Relaxed structures from a DFT study of an O vacancy near the interface of amorphous Al2O3 on amorphous InGa3Zn2O8

They can include metastable forms and reference structures, such as a clean host or a free molecule. Learned potentials proposed many of the starting structures, and made any amorphous part.

A periodic cell (Al104Ga60In20O315Zn40, charge +1, net moment 1 μB), relaxed in HSE06:
539
Lattice="11 11 0 -11 11 0 0 0 25.3497" pbc="T T T"
Ga -2.621 3.952 0.23
O -3.146 9.364 0.21
O 7.879 9.385 0.205
Ga -2.631 14.954 0.204
O 0.253 9.906 0.289
O 0.273 20.906 0.266
In 2.52 3.914 0.389
O 5.509 7.228 0.414
In 2.543 14.929 0.38
O -5.375 7.196 0.702
Zn -3.487 11.303 0.688
Zn 7.573 11.327 0.713
Zn -7.416 11.689 0.672
Zn 3.538 11.729 0.715
Ga 3.519 7.422 0.864
Ga -1.44 9.085 0.924
Ga -5.481 16.265 0.881
Ga -1.42 20.086 0.918
O 3.672 5.528 1
Ga 5.548 16.289 0.991
Ga 3.421 18.352 0.992
O -2.054 5.507 1.113
O 1.554 7.693 1.087
O -2.067 16.52 1.108
O 3.686 16.485 1.118
In -0.005 6.201 1.218
O -5.206 14.207 1.171
In -0.036 17.199 1.23
O 1.499 18.723 1.177
O 5.788 14.265 1.271
O -2.003 2.862 1.586
O -2.012 13.885 1.581
O 0.348 0.998 1.733
Zn -0.049 2.885 1.651
O -7.731 10.131 1.746
O 0.323 12.008 1.73
O -8.025 13.325 1.661
O 2.945 13.361 1.688
Zn -0.06 13.899 1.653
O 3.258 10.169 1.774
Zn -9.576 9.706 1.887
Zn 1.437 9.661 1.881
O -2.032 10.545 2.135
O 8.982 10.558 2.133
O -4.729 11.368 2.189
O 6.297 11.388 2.199
O 0.756 4.493 2.32
O -1.119 7.797 2.308
O -1.132 18.812 2.327
O 0.71 15.511 2.356
Ga -4.95 13.12 2.593
Ga 6.045 13.12 2.648
O 3.963 7.848 2.677
O -5.042 16.588 2.699
Zn -2.718 17.437 2.731
O -5.012 5.562 2.818
Zn -2.705 6.412 2.762
O -7.069 7.83 2.753
O 7.219 8.038 3.004
O -3.739 8.017 3.112
Ga -0.722 11.392 3.126
Ga 10.286 11.403 3.132
Zn -2.273 3.652 3.291
Ga 5.605 7.339 3.348
Zn -2.314 14.695 3.261
Ga -5.385 7.338 3.356
Ga -8.166 13.041 3.446
Ga -7.161 9.898 3.457
Ga 3.851 9.929 3.469
In -3.719 10.029 3.47
In 7.289 10.027 3.465
Ga 2.814 13.055 3.475
O 0.369 9.843 3.577
O 0.366 20.86 3.593
O 0.938 6.75 3.841
O -6.341 13.572 3.833
O -3.715 13.465 3.918
O 7.289 13.474 3.949
O 4.645 13.565 3.873
Zn -6.21 15.61 3.859
Zn 4.771 15.607 3.923
O 0.943 17.76 3.906
Ga -0.308 8.09 3.956
Ga -0.301 19.102 3.964
Ga 1.273 4.842 4.06
O -8.131 11.383 4.138
Ga 1.245 15.851 4.086
Zn 2.799 7.163 4.182
O 2.868 11.396 4.168
O -1.004 1.864 4.274
O -2.298 5.241 4.292
O -0.998 12.844 4.277
O -2.342 16.272 4.276
Zn 2.799 18.156 4.298
O -5.587 9.743 4.376
O 5.423 9.748 4.381
O 1.772 2.983 4.566
O 3.112 5.251 4.603
O 1.74 13.985 4.587
O 3.091 16.23 4.668
O -2.383 10.688 4.946
O 8.62 10.691 4.945
O -8.053 8.94 5.013
O 2.956 8.921 4.973
Zn 1.59 10.34 5.108
Zn -9.407 10.364 5.118
O -5.879 7.232 5.168
O 5.151 7.227 5.152
Ga -2.7 12.536 5.198
Ga 8.294 12.528 5.218
Ga -5.526 13.482 5.542
O -0.977 8.034 5.633
Ga 5.458 13.473 5.584
O -5.102 15.29 5.576
O 5.895 15.275 5.633
O -0.992 19.041 5.634
O 0.524 4.721 5.799
O 0.504 15.721 5.827
Zn -0.315 2.937 5.873
Zn -0.302 13.919 5.861
Ga 4.59 8.846 5.964
Ga -6.407 8.861 5.973
O -4.37 12.175 6.091
O 6.623 12.165 6.108
In -3.198 4.986 6.194
In -3.202 16 6.187
Zn 4.782 5.857 6.402
Zn 4.796 16.874 6.436
O -2.257 2.865 6.499
In 2.425 3.867 6.51
O -2.26 13.878 6.483
In 2.419 14.887 6.531
Zn -0.259 6.347 6.588
Zn -0.267 17.361 6.592
In -1.895 9.588 6.7
In 9.105 9.592 6.706
O 0.587 10.306 6.702
O -6.948 13.467 6.727
O 0.574 21.314 6.702
O 4.028 13.463 6.753
O 4.519 10.441 6.976
O -6.47 10.454 6.984
O -3.913 9.193 7.234
O 7.086 9.187 7.23
O 0.947 2.491 7.447
Ga -4.699 10.837 7.359
Ga 6.287 10.824 7.371
O -1.822 5.725 7.458
O 1.293 7.083 7.506
O 0.949 13.487 7.452
O -1.838 16.75 7.459
O 1.301 18.089 7.5
O -4.712 17.007 7.648
O 3.592 5.103 7.715
O -4.697 6.021 7.668
O 3.604 16.109 7.743
O 4.208 8.049 7.767
O -6.79 8.061 7.783
Ga 0.841 8.777 7.803
Zn -9.514 11.615 7.786
Zn 1.498 11.618 7.772
Ga 0.845 19.783 7.8
O -2.133 11.281 8.071
O 8.861 11.277 8.078
Ga -6.558 12.936 8.436
O -0.904 8.894 8.497
Ga 4.434 12.934 8.459
In -2.958 13.226 8.471
In 8.036 13.22 8.488
O -0.899 19.894 8.498
Zn 2.861 6.707 8.694
Ga -7.141 9.8 8.665
Ga 3.854 9.787 8.658
O -4.876 12.177 8.685
O 6.115 12.171 8.693
Zn 2.864 17.72 8.704
In -4.83 7.838 8.784
In 6.169 7.826 8.768
O 2.037 9.529 8.927
O -8.963 9.55 8.919
O 3.147 11.741 8.891
O -7.85 11.758 8.888
Ga -5.545 15.84 8.953
Ga 5.452 15.845 8.962
O -3.88 3.994 9.077
O -3.877 14.995 9.075
Ga 0.365 2.754 9.224
Zn -2.224 5.134 9.231
Ga 0.366 13.748 9.227
Zn -2.22 16.131 9.225
O -1.358 3.222 9.527
O -1.357 14.221 9.521
O -5.531 9.709 9.633
O 5.47 9.702 9.616
O -6.517 14.314 9.642
O 0.261 0.883 9.699
O 0.26 11.88 9.703
O 4.486 14.312 9.66
O 1.61 3.963 9.844
Ga -1.396 10.933 9.773
Ga 9.605 10.933 9.776
O 1.609 14.964 9.842
Ga -1.513 7.925 9.936
Ga -1.517 18.925 9.931
O -6.14 6.308 9.975
O 4.856 6.303 9.963
O -3.227 7.321 9.98
O -3.233 18.323 9.974
O -0.94 6.247 10.359
Zn -9.062 11.073 10.382
Zn 1.931 11.059 10.377
O -0.946 17.246 10.358
O 2.115 6.922 10.642
Zn -4.704 11.248 10.559
Zn 6.295 11.238 10.559
O -2.778 12 10.558
O 8.222 12.001 10.561
O 2.102 17.932 10.635
Ga 3.084 3.355 10.831
Ga 3.079 14.361 10.837
O -1.205 9.483 11.006
O -1.21 20.482 11.004
In 0.735 5.423 11.171
In 0.731 16.425 11.163
O -8.023 9.811 11.358
O 2.977 9.807 11.359
O -8.551 12.769 11.547
O 2.449 12.769 11.543
In -1.859 2.578 11.67
In -1.865 13.577 11.665
Zn -3.156 17.302 11.744
Zn -3.152 6.304 11.752
Ga 4.444 6.361 11.767
Ga 4.449 17.364 11.777
Ga 2.207 8.282 11.917
Ga 2.206 19.286 11.915
O -0.028 3.544 11.989
O 3.571 4.663 12.049
O -0.029 14.539 11.98
O -5.664 12.017 12.076
O 5.339 12.011 12.073
O 3.565 15.67 12.053
O -2.784 4.444 12.163
O -2.781 15.446 12.161
O -4.912 6.895 12.43
O 6.084 6.891 12.423
Zn 3.698 11.149 12.542
Zn -7.298 11.142 12.553
O -0.682 1.099 12.85
Ga 1.102 1.549 12.848
O -0.685 12.096 12.846
Ga 1.097 12.553 12.838
Ga -1.135 9.093 12.858
Ga -1.138 20.091 12.855
O 3.508 7.46 12.988
O -2.489 7.834 12.972
O 0.641 8.317 13.012
O 3.504 18.461 12.989
O -2.492 18.833 12.967
O 0.639 19.318 13.007
O 0.626 5.639 13.289
O 0.623 16.637 13.28
Ga -4.798 12.849 13.426
Ga 6.203 12.844 13.424
O -9.001 11.076 13.545
O 1.997 11.08 13.536
Ga -4.245 8.229 13.557
Ga 6.752 8.224 13.551
O -2.955 13.1 13.624
O 8.044 13.096 13.629
Al 0.066 4.048 13.703
O -4.99 14.657 13.695
O 6.006 14.651 13.694
Al 0.061 15.046 13.692
Al -3.166 4.073 13.847
Zn 4.138 4.137 13.782
O -4.425 10.021 13.798
O 6.575 10.016 13.796
Al -3.163 15.075 13.845
Zn 4.136 15.135 13.782
O 1.307 2.861 14.086
O 1.303 13.863 14.08
Al 0.719 7.044 14.289
Al 0.721 18.042 14.279
O -1.267 10.016 14.444
O 9.729 10.018 14.439
O -1.44 4.018 14.613
Ga -1.538 11.937 14.592
Ga 9.462 11.938 14.596
O -1.438 15.02 14.611
O -3.48 5.586 14.811
Al -7.24 7.484 14.832
Al 3.763 7.484 14.828
O -3.476 16.589 14.811
O 4.236 5.699 15.036
O 4.232 16.695 15.033
O -5.204 7.599 15.107
O 5.801 7.601 15.109
O -7.603 9.284 15.102
O 3.405 9.289 15.1
O -5.462 12.347 15.13
O 5.534 12.341 15.128
Al -8.957 10.467 15.174
Al 2.046 10.466 15.159
O 2.116 6.774 15.27
O -0.647 7.268 15.344
Al -4.499 10.829 15.331
Al 6.5 10.824 15.327
O 2.112 17.766 15.266
O -0.643 18.27 15.334
O 3.332 3.424 15.513
O 3.325 14.418 15.51
Al -5.098 5.779 15.64
Al -5.093 16.777 15.64
Al -2.199 17.48 15.748
Al -2.208 6.482 15.752
O -0.429 1.895 15.9
Al 1.491 2.514 15.857
Al 2.592 5.121 15.9
Al -1.017 8.984 15.947
O -2.906 11.365 15.915
O 8.087 11.361 15.925
O -0.425 12.895 15.897
Al 1.478 13.507 15.851
Al 2.585 16.114 15.897
Al -1.011 19.984 15.937
O 0.72 9.639 16.037
O 2.325 11.954 16.05
O 0.902 4.276 16.134
O -2.7 8.207 16.097
O -8.671 11.959 16.055
O 0.892 15.268 16.139
O -2.689 19.206 16.1
O 0.71 20.644 16.051
Al -6.168 13.688 16.179
Al 4.828 13.686 16.171
Al -1.121 3.553 16.403
Al -1.107 14.561 16.405
O -5.222 9.791 16.531
O 5.785 9.792 16.539
O -5.129 15.113 16.494
O 5.861 15.112 16.492
Al -4.37 8.201 16.747
Al 6.64 8.2 16.744
Al -6.887 9.345 16.741
Al 4.118 9.346 16.739
O -1.949 5.165 16.944
O -1.937 16.171 16.945
O -2.838 2.855 16.96
O -6.886 7.635 17.019
O 4.114 7.64 17.025
O -2.822 13.862 16.958
O -4.246 6.359 17.184
O -4.239 17.361 17.185
Al -3.616 4.402 17.364
Al -3.602 15.405 17.365
Al -2.936 12.203 17.48
Al 8.053 12.197 17.49
O 2.725 5.311 17.641
O -8.048 10.189 17.636
O 2.961 10.193 17.64
O 2.722 16.298 17.636
O -6.602 12.933 17.671
O 4.402 12.929 17.668
O 1.638 2.524 17.814
Al 1.207 9.607 17.764
O 1.633 13.512 17.816
Al 1.205 20.605 17.785
Al -8.229 12.014 17.924
Al 2.766 12.018 17.908
O -0.724 9.097 18.09
O -0.714 20.099 18.127
O -0.604 3.453 18.22
Al 1.266 4.34 18.226
Al 2.963 6.979 18.177
O -0.598 14.448 18.232
Al 1.269 15.332 18.237
Al 2.965 17.967 18.171
O 1.501 18.943 18.247
O 1.498 7.958 18.262
O -4.365 11.611 18.333
O 6.632 11.601 18.375
Al 0.023 1.796 18.549
O -4.072 8.52 18.474
O 6.953 8.517 18.471
O -1.536 11.8 18.485
O 9.458 11.807 18.485
O 0.213 5.731 18.567
O -10.02 11.19 18.597
O 0.985 11.173 18.607
Al 0.024 12.79 18.564
O 0.222 16.724 18.596
Al -1.435 5.052 18.936
Al -3.663 6.82 18.938
Al -0.161 7.423 18.95
Al -3.646 17.816 18.935
Al -1.424 16.044 18.967
Al -0.149 18.424 18.964
O -3.408 4.754 19.088
O -1.919 6.853 19.075
O -3.396 15.765 19.09
O -1.905 17.845 19.101
Al -5.773 12.536 19.214
Al 5.227 12.536 19.211
Al -1.442 10.23 19.332
Al 9.56 10.244 19.346
Al 6.47 10.013 19.391
Al -4.526 10.054 19.388
O 4.809 9.298 19.634
O -6.181 9.343 19.651
O -7.499 11.908 19.672
O 3.479 11.93 19.665
O 3.54 6.815 19.821
O 3.578 17.781 19.797
O 1.971 4.245 20.039
O 1.982 15.227 20.041
O -4.938 6.413 20.107
O 6.059 6.43 20.097
O -4.976 13.912 20.142
O -2.934 10.062 20.218
O 8.052 10.104 20.221
O 6.087 13.848 20.155
O 0.56 1.88 20.262
O 0.566 12.857 20.278
Al -9.928 11.137 20.479
Al 1.084 11.111 20.482
Al -4.744 15.69 20.512
Al 6.251 15.663 20.514
Al -5.996 7.816 20.64
O -8.82 9.726 20.586
O 2.239 9.717 20.638
Al 3.898 10.465 20.606
O 5.721 11.395 20.649
O -5.168 11.456 20.621
O -1.137 4.724 20.666
O 0.264 7.468 20.678
Al 5.01 7.804 20.671
Al -7.145 10.436 20.676
O -1.105 15.684 20.693
O 0.279 18.487 20.684
Al 3.014 5.475 20.813
O -0.456 10.273 20.761
Al 3.041 16.458 20.809
O -0.477 21.325 20.786
Al 1.405 3.034 21.211
Al 1.404 14.03 21.215
O 4.469 15.525 21.383
O 4.464 4.652 21.451
Al 0.124 5.798 21.529
Al 1.814 8.083 21.519
Al 6.739 12.72 21.452
Al -4.337 12.812 21.473
Al 0.149 16.82 21.537
Al 1.816 19.14 21.531
O -4.654 8.572 21.603
O 6.351 8.616 21.593
O 1.873 6.221 21.927
O -7.32 8.224 21.878
Al -3.302 9.558 21.879
Al 7.707 9.615 21.894
O 8.353 13.414 21.93
O 1.91 17.24 21.912
O -3.754 4.852 22.05
O 3.714 8.107 21.953
O -2.661 13.329 21.969
O -3.701 15.862 22.007
Al -2.048 4.233 22.119
Al -2.034 15.185 22.137
O -8.225 13.448 22.238
O 2.777 13.369 22.233
O 1.074 11.349 22.282
O -9.895 11.389 22.273
O 0.492 3.965 22.369
O 0.551 14.976 22.397
O -6.993 10.933 22.471
Al -0.305 10.14 22.577
O 3.949 10.747 22.634
Al 4.234 14.291 22.624
Al -0.286 21.192 22.598
O -1.818 9.021 22.705
O 7.289 11.224 22.747
Al -6.774 14.371 22.65
O -1.817 20.089 22.731
O -1.149 5.968 22.799
O -3.799 11.079 22.849
O 5.616 13.155 22.814
O -5.291 13.431 22.84
O -1.108 17.041 22.778
O 0.902 8.798 23.016
Al -8.426 11.822 23.031
O 0.894 19.824 23.034
Al 2.507 11.803 23.065
Al -4.378 5.77 23.435
O -5.938 6.405 23.411
Al 4.055 8.972 23.394
Al -4.361 16.786 23.382
Al -1.68 7.444 23.547
Al -6.72 7.928 23.477
Al -5.536 10.81 23.508
Al 5.59 11.229 23.501
Al -2.484 12.341 23.457
Al 8.643 12.569 23.489
Al -1.669 18.49 23.526
O -1.68 3.63 23.924
O -0.985 11.457 23.868
O 10.055 11.541 23.884
O -1.67 14.771 23.926
O -3.388 18.171 23.943
Al 0.093 3.951 24.043
O -3.353 7.095 24.028
O -5.543 9.151 24.131
O 5.586 9.471 24.097
Al 0.094 14.976 24.057
O -6.883 14.497 24.404
O 4.15 14.514 24.371
O 2.985 8.419 24.649
O 2.958 19.039 24.64
O 2.125 11.55 24.714
O -8.838 11.557 24.686
O -4.315 4.561 24.816
Al 1.105 8.45 24.776
Al -5.236 13.579 24.756
O -4.304 15.635 24.797
Al 1.121 19.401 24.776
Al 6.636 8.306 24.939
O -5.827 11.857 24.898
O -3.422 12.909 24.854
O 7.547 12.927 24.861
Al 5.764 13.688 24.88
O 0.945 5.154 24.979
O -0.668 7.72 24.975
Al -4.35 8.197 25.038
O 5.134 11.993 25.013
O 0.973 16.157 25.011
O -0.672 18.715 24.983
O 0.598 2.606 25.067
O 0.562 13.599 25.056
Al 0.457 0.761 25.216
Al 0.407 11.761 25.228
